Relaxed surfaces of S4RbKLa2 (Pnma)

Miller indices refer to the conventional cell with roughly a = 7.4 Å, b = 15.0 Å, c = 8.6 Å. A slab's termination, or an adsorbate's site, needn't be the most stable one. Unless it was free, the lattice is the bulk crystal's, which may come from another functional.

A (010) slab (4 K, 8 La, 4 Rb and 16 S atoms), relaxed in r2SCAN+rVV10:
32
Lattice="7.4007 0 0 0 8.5468 0 0 0 30.8784" pbc="T T F"
Rb 6.786 1.269 8.175
K 3.085 7.326 8.392
S 4.312 1.018 10.104
S 0.62 7.539 10.105
S 0.615 3.207 10.207
S 4.32 5.354 10.198
La 1.849 1.098 11.719
La 5.539 3.221 11.669
La 1.847 5.328 11.669
La 5.563 7.467 11.711
S 6.763 1.09 13.246
S 3.077 3.206 13.248
S 6.801 5.322 13.221
S 3.094 7.5 13.219
K 4.312 1.076 15.439
K 0.611 3.197 15.44
Rb 4.323 5.346 15.44
Rb 0.623 7.474 15.439
S 6.777 1.067 17.631
S 3.062 3.184 17.633
S 6.794 5.321 17.659
S 3.101 7.498 17.657
La 1.838 1.053 19.209
La 5.549 3.175 19.159
La 1.863 5.353 19.168
La 5.547 7.492 19.21
S 4.315 1.066 20.672
S 0.62 7.466 20.68
S 0.612 3.255 20.775
S 4.32 5.281 20.774
K 6.786 5.495 22.486
Rb 3.086 3.004 22.704

A (010) slab (4 K, 8 La, 4 Rb and 16 S atoms), relaxed in r2SCAN+rVV10 with the first 12 atoms held:
32
Lattice="7.4007 0 0 0 8.5468 0 0 0 28.6845" pbc="T T F"
La 1.842 1.068 11.699
La 5.542 3.205 11.699
La 1.859 5.342 11.69
La 5.559 7.479 11.69
S 6.768 1.085 13.245
S 3.068 3.189 13.245
S 6.8 5.326 13.222
S 3.099 7.495 13.222
K 4.313 1.073 15.439
K 0.612 3.2 15.439
Rb 4.323 5.341 15.439
Rb 0.623 7.479 15.439
Rb 6.782 1.052 7.912
Rb 3.082 3.222 7.912
K 6.786 5.353 8.159
K 3.086 7.467 8.159
S 4.312 1.065 10.05
S 0.611 3.209 10.05
S 4.323 5.346 10.054
S 0.623 7.474 10.054
S 6.762 1.093 17.417
S 3.062 3.18 17.417
S 6.807 5.316 17.451
S 3.107 7.504 17.451
La 1.844 1.074 19.107
La 5.544 3.2 19.107
La 1.857 5.337 19.119
La 5.558 7.484 19.119
S 4.309 1.067 20.438
S 0.609 3.206 20.438
S 4.326 5.343 20.433
S 0.626 7.477 20.433

A (100) slab (8 K, 16 La, 8 Rb and 32 S atoms), relaxed in r2SCAN+rVV10:
64
Lattice="8.5468 0 0 0 14.9784 0 0 0 31.9471" pbc="T T F"
Rb 1.071 3.745 7.965
K 5.337 3.745 8.266
S 3.221 1.532 9.22
S 3.221 5.957 9.22
S 7.465 1.602 9.295
S 7.465 5.887 9.295
La 1.065 0.191 10.496
La 5.346 0.186 10.515
La 1.065 7.298 10.496
La 5.346 7.303 10.515
S 3.188 8.914 11.62
S 7.496 8.925 11.617
S 7.496 13.542 11.617
S 3.188 13.554 11.62
Rb 3.194 3.745 11.714
K 7.488 3.745 11.742
K 1.077 11.234 12.614
Rb 5.334 11.234 12.661
S 1.047 1.558 12.932
S 1.047 5.931 12.932
S 5.362 1.579 12.952
S 5.362 5.91 12.952
La 3.205 7.515 14.132
La 7.479 7.527 14.139
La 7.479 14.94 14.139
La 3.205 14.953 14.132
S 1.087 9.042 15.34
S 1.087 13.426 15.34
Rb 1.063 3.745 15.415
K 5.351 3.745 15.428
S 5.323 9.038 15.352
S 5.323 13.43 15.352
K 3.196 11.234 16.519
Rb 7.484 11.234 16.532
S 3.224 1.549 16.595
S 7.46 1.553 16.607
S 3.224 5.94 16.595
S 7.46 5.937 16.607
La 1.068 0.038 17.808
La 5.342 0.025 17.815
La 1.068 7.451 17.808
La 5.342 7.464 17.815
S 7.5 9.048 19.016
S 3.184 9.069 18.995
S 3.184 13.399 18.995
S 7.5 13.42 19.016
Rb 3.213 3.745 19.287
K 7.47 3.745 19.333
K 1.059 11.234 20.205
Rb 5.353 11.234 20.233
S 1.051 1.436 20.331
S 5.359 1.424 20.327
S 1.051 6.053 20.331
S 5.359 6.065 20.327
La 3.2 7.676 21.432
La 3.2 14.792 21.432
La 7.482 7.68 21.451
La 7.482 14.787 21.451
S 5.326 9.021 22.728
S 1.082 9.091 22.652
S 1.082 13.377 22.652
S 5.326 13.446 22.728
K 3.21 11.234 23.681
Rb 7.476 11.234 23.983

A (102) slab (12 K, 24 La, 12 Rb and 48 S atoms), relaxed in r2SCAN+rVV10 with the first 32 atoms held:
96
Lattice="14.9784 0 0 0 17.0919 0 0 0 28.2483" pbc="T T F"
K 3.745 1.07 12.897
S 9.017 1.09 12.884
S 13.451 1.09 12.884
Rb 3.745 5.336 12.888
S 9.04 5.336 12.868
S 13.428 5.336 12.868
Rb 3.745 9.61 12.887
S 9.04 9.593 12.897
S 13.428 9.593 12.897
K 3.745 13.894 12.889
S 9.017 13.893 12.912
S 13.451 13.893 12.912
La 0.004 3.212 14.128
La 7.485 3.212 14.128
La 7.494 7.471 14.12
La 14.974 7.471 14.12
La 7.494 11.744 14.12
La 14.974 11.744 14.12
La 0.004 16.031 14.128
La 7.485 16.031 14.128
S 1.528 13.882 15.336
S 5.961 13.882 15.336
S 1.551 1.09 15.351
S 5.939 1.09 15.351
Rb 11.234 1.073 15.362
S 1.551 5.347 15.38
S 5.939 5.347 15.38
Rb 11.234 5.347 15.36
S 1.528 9.593 15.364
S 5.961 9.593 15.364
K 11.234 9.613 15.352
K 11.234 13.881 15.36
Rb 11.234 5.321 8.001
Rb 11.234 9.643 7.997
K 11.234 1.043 8.284
K 11.234 13.908 8.272
S 8.984 11.777 9.23
S 13.483 11.777 9.23
S 9 16.021 9.246
S 13.467 16.021 9.246
S 9.039 3.179 9.274
S 13.428 3.179 9.274
S 9.027 7.481 9.259
S 13.441 7.481 9.259
La 7.588 1.067 10.487
La 14.879 1.067 10.487
La 7.624 5.332 10.476
La 14.844 5.332 10.476
La 7.621 9.616 10.485
La 14.847 9.616 10.485
La 7.585 13.897 10.495
La 14.883 13.897 10.495
S 1.472 3.198 11.648
S 6.017 3.198 11.648
S 1.443 7.475 11.633
S 6.046 7.475 11.633
K 11.234 3.216 11.674
K 11.234 7.467 11.652
Rb 11.234 11.746 11.679
S 1.471 11.758 11.655
S 6.018 11.758 11.655
S 1.501 16.027 11.67
S 5.988 16.027 11.67
Rb 11.234 16.033 11.709
Rb 3.745 11.741 16.54
K 3.745 3.216 16.597
S 8.932 3.208 16.615
S 13.535 3.208 16.615
K 3.745 7.467 16.574
S 8.961 7.485 16.6
S 13.507 7.485 16.6
S 8.991 11.747 16.578
S 13.477 11.747 16.578
Rb 3.745 16.029 16.569
S 8.961 16.017 16.594
S 13.507 16.017 16.594
La 0.132 1.067 17.763
La 7.358 1.067 17.763
La 0.135 5.351 17.772
La 7.355 5.351 17.772
La 0.099 9.616 17.761
La 7.39 9.616 17.761
La 0.096 13.877 17.753
La 7.394 13.877 17.753
S 1.538 3.201 18.989
S 5.952 3.201 18.989
S 1.55 7.504 18.975
S 5.939 7.504 18.975
S 1.511 11.754 19.002
S 5.978 11.754 19.002
S 1.495 15.997 19.018
S 5.994 15.997 19.018
K 3.745 9.639 19.964
K 3.745 13.867 19.976
Rb 3.745 5.362 20.247
Rb 3.745 1.04 20.252

A (110) slab (8 K, 16 La, 8 Rb and 32 S atoms), relaxed in r2SCAN+rVV10:
64
Lattice="8.5468 0 0 0 16.707 0 0 0 29.4457" pbc="T T F"
S 5.351 9.764 8.138
S 1.06 10.027 8.053
Rb 1.069 6.837 8.813
K 5.341 6.798 9.138
S 3.219 4.252 9.345
S 7.466 4.291 9.449
La 3.209 10.51 9.652
La 7.476 10.492 9.671
La 1.065 2.536 9.875
La 5.346 2.531 9.894
S 3.189 0.515 10.2
S 7.495 0.505 10.181
Rb 5.334 14.765 10.231
K 1.078 14.849 10.433
S 3.2 8.244 11.301
S 7.484 8.209 11.319
S 1.089 11.699 11.455
S 5.325 11.657 11.453
Rb 3.19 5.273 12.532
K 7.491 5.283 12.547
S 1.049 2.725 12.665
S 5.36 2.74 12.696
La 1.07 9.199 13.04
La 5.341 9.173 13.046
La 3.209 0.809 13.081
La 7.474 0.79 13.071
K 3.206 13.009 13.547
S 1.086 15.593 13.491
S 5.322 15.584 13.473
Rb 7.476 13.02 13.569
S 1.061 6.734 14.607
S 5.348 6.695 14.614
S 3.199 10.012 14.832
S 7.486 9.973 14.839
Rb 1.071 3.687 15.877
K 5.341 3.698 15.898
S 3.225 1.123 15.973
S 7.461 1.114 15.954
La 3.206 7.534 16.399
La 7.477 7.508 16.405
La 1.073 15.917 16.374
La 5.338 15.898 16.365
S 3.187 13.967 16.75
S 7.498 13.982 16.78
K 1.055 11.424 16.899
Rb 5.357 11.434 16.914
S 7.457 5.008 17.991
S 3.222 5.05 17.993
S 1.063 8.498 18.127
S 5.347 8.463 18.145
K 7.469 1.858 19.013
Rb 3.212 1.942 19.215
S 5.358 16.192 19.246
S 1.052 16.202 19.265
La 3.201 14.176 19.552
La 7.482 14.171 19.57
La 1.071 6.215 19.774
La 5.338 6.197 19.794
S 1.081 12.416 19.997
S 5.328 12.455 20.1
K 3.205 9.909 20.308
Rb 7.478 9.87 20.633
S 3.196 6.943 21.308
S 7.487 6.68 21.392
